Relaxed structures: Pm-3m CoAl(100) on Fm-3m ThN(100)

8 cells of CoAl(100) on 5 of ThN(100), with [01-1] along [01-3]; the film is strained by +2.4% and +2.4% in the plane and −1.0% along its normal. The learned potential PET-MAD placed the film on the substrate, for up to three pairs of terminations. DFT then relaxed up to 6 Å on each side of the interface, with the rest of the substrate held and the rest of the film rigid, and the same atoms of each slab alone.

The interface (40 Al, 40 Co, 25 N and 25 Th atoms), relaxed in r2SCAN+rVV10:
130
Lattice="3.649 7.298 0 -7.298 3.649 0 0 0 38.4" pbc="T T F"
Th -3.647 3.646 6.935
Th 0.002 3.646 6.935
Th -3.646 7.295 6.935
Th 0.003 7.295 6.935
Th -3.647 10.944 6.935
N -1.819 1.828 7.004
N -5.468 5.477 7.004
N -1.819 5.477 7.004
N 1.83 5.477 7.004
N -1.819 9.126 7.004
N -7.295 3.65 9.313
N -3.646 3.65 9.313
N 0.003 3.65 9.313
N -3.646 7.298 9.313
N 0.003 7.298 9.313
Th -1.822 1.822 9.454
Th -5.471 5.471 9.454
Th -1.822 5.471 9.454
Th 1.827 5.471 9.454
Th -1.822 9.12 9.454
Th 0 0 11.958
N -1.825 1.825 11.958
Th -3.649 3.649 11.958
Th 0 3.649 11.958
N -5.473 5.473 11.958
N -1.825 5.474 11.958
N 1.825 5.473 11.958
Th -3.649 7.298 11.958
Th 0 7.298 11.958
N -1.824 9.123 11.958
N -3.65 3.649 14.515
Th 1.823 5.473 14.468
Th -1.808 1.822 14.563
N -0.023 3.632 14.62
N -7.275 3.667 14.619
Th -5.491 5.476 14.563
Th -1.823 5.491 14.563
N -3.631 7.276 14.619
N -0.018 7.322 14.62
Th -1.828 9.105 14.563
N 1.827 5.475 16.686
N -1.778 1.948 16.984
N -5.522 5.351 16.984
N -1.947 5.521 16.984
N -1.702 9.076 16.984
Th -3.649 3.65 17.095
Th 0.006 3.731 17.228
Th -3.733 7.304 17.228
Th 0.082 7.292 17.227
Th -3.656 10.864 17.227
Co -1.858 2.432 18.973
Co -5.443 4.869 18.972
Co -2.431 5.443 18.973
Co -1.22 9.156 18.973
Co 1.06 3.676 19.323
Co 0.023 6.239 19.323
Co 2.588 7.277 19.324
Co -3.674 8.361 19.323
Al -3.65 3.651 20.307
Al -0.001 1.827 20.45
Al -1.826 7.3 20.45
Al -0.944 4.404 20.461
Al -4.403 6.357 20.461
Al 0.752 8.242 20.461
Al -2.707 10.196 20.461
Al 1.824 5.476 20.618
Co -1.857 2.698 21.853
Co 0.909 3.627 21.915
Co -5.443 4.603 21.853
Co -2.698 5.443 21.853
Co -0.025 6.39 21.915
Co 2.738 7.324 21.915
Co -3.627 8.21 21.915
Co -0.954 9.156 21.853
Al -3.65 3.651 23.236
Al -0.001 1.826 23.263
Al -0.913 4.546 23.26
Al 1.823 5.475 23.286
Al -4.545 6.388 23.26
Al -1.826 7.3 23.263
Al 0.894 8.212 23.26
Al -2.738 10.054 23.26
Co -1.826 2.739 24.656
Co 0.911 3.651 24.656
Co -5.475 4.563 24.656
Co -2.738 5.475 24.656
Co -0.001 6.388 24.656
Co 2.735 7.3 24.656
Co -3.65 8.212 24.656
Co -0.914 9.124 24.656
Al -0.001 1.826 26.051
Al -3.65 3.651 26.051
Al -0.914 4.563 26.051
Al 1.823 5.475 26.051
Al -4.563 6.388 26.051
Al -1.826 7.3 26.051
Al 0.911 8.212 26.051
Al -2.738 10.037 26.051
Co -1.825 2.739 27.437
Co 0.912 3.651 27.437
Co -5.474 4.563 27.437
Co -2.737 5.476 27.437
Co 0 6.388 27.437
Co 2.736 7.3 27.437
Co -3.649 8.212 27.437
Co -0.913 9.124 27.437
Al -0.002 1.827 28.803
Al -3.651 3.652 28.803
Al -0.914 4.564 28.803
Al 1.822 5.476 28.803
Al -4.563 6.388 28.803
Al -1.827 7.301 28.803
Al 0.91 8.213 28.803
Al -2.739 10.037 28.803
Co -1.827 2.739 30.252
Co 0.91 3.651 30.252
Co -5.476 4.563 30.252
Co -2.739 5.475 30.252
Co -0.003 6.388 30.252
Co 2.734 7.3 30.252
Co -3.652 8.212 30.252
Co -0.915 9.124 30.252
Al -0.005 1.829 31.533
Al -3.654 3.653 31.533
Al -0.917 4.566 31.533
Al 1.819 5.478 31.533
Al -4.566 6.39 31.533
Al -1.83 7.302 31.533
Al 0.907 8.214 31.533
Al -2.742 10.039 31.533

The strained slab of Pm-3m CoAl(100) alone (40 Al and 40 Co atoms), relaxed in r2SCAN+rVV10:
80
Lattice="3.649 7.298 0 -7.298 3.649 0 0 0 25.6" pbc="T T F"
Co -1.825 2.738 6.67
Co 0.912 3.65 6.67
Co -5.474 4.562 6.67
Co -2.737 5.474 6.67
Co 0 6.387 6.67
Co 2.736 7.299 6.67
Co -3.649 8.211 6.67
Co -0.912 9.123 6.67
Al 0 1.825 7.855
Al -3.649 3.65 7.855
Al -0.912 4.562 7.855
Al 1.824 5.474 7.855
Al -4.561 6.386 7.855
Al -1.825 7.299 7.855
Al 0.912 8.211 7.855
Al -2.737 10.035 7.855
Co -1.825 2.737 9.326
Co 0.912 3.65 9.326
Co -5.474 4.562 9.326
Co -2.737 5.474 9.326
Co 0 6.386 9.326
Co 2.736 7.299 9.326
Co -3.649 8.211 9.326
Co -0.913 9.123 9.326
Al 0 1.825 10.668
Al -3.649 3.65 10.668
Al -0.912 4.562 10.668
Al 1.824 5.474 10.668
Al -4.561 6.386 10.668
Al -1.825 7.299 10.668
Al 0.912 8.211 10.668
Al -2.737 10.035 10.668
Co -1.825 2.737 12.078
Co 0.912 3.65 12.078
Co -5.474 4.562 12.078
Co -2.737 5.474 12.078
Co 0 6.386 12.078
Co 2.736 7.299 12.078
Co -3.649 8.211 12.078
Co -0.913 9.123 12.078
Al 0 1.825 13.472
Al -3.649 3.65 13.472
Al -0.912 4.562 13.472
Al 1.824 5.474 13.472
Al -4.561 6.386 13.472
Al -1.825 7.299 13.472
Al 0.912 8.211 13.472
Al -2.737 10.035 13.472
Co -1.824 2.738 14.858
Co 0.913 3.65 14.858
Co -5.473 4.562 14.858
Co -2.736 5.474 14.858
Co 0.001 6.387 14.858
Co 2.737 7.299 14.858
Co -3.648 8.211 14.858
Co -0.911 9.123 14.858
Al -0.001 1.826 16.225
Al -3.65 3.65 16.225
Al -0.913 4.563 16.225
Al 1.824 5.475 16.225
Al -4.562 6.387 16.225
Al -1.825 7.299 16.225
Al 0.911 8.212 16.225
Al -2.738 10.036 16.225
Co -1.826 2.737 17.674
Co 0.911 3.65 17.674
Co -5.475 4.562 17.674
Co -2.738 5.474 17.674
Co -0.001 6.386 17.674
Co 2.735 7.299 17.674
Co -3.65 8.211 17.674
Co -0.914 9.123 17.674
Al -0.004 1.827 18.955
Al -3.653 3.652 18.955
Al -0.916 4.564 18.955
Al 1.82 5.476 18.955
Al -4.565 6.389 18.955
Al -1.828 7.301 18.955
Al 0.908 8.213 18.955
Al -2.741 10.038 18.955
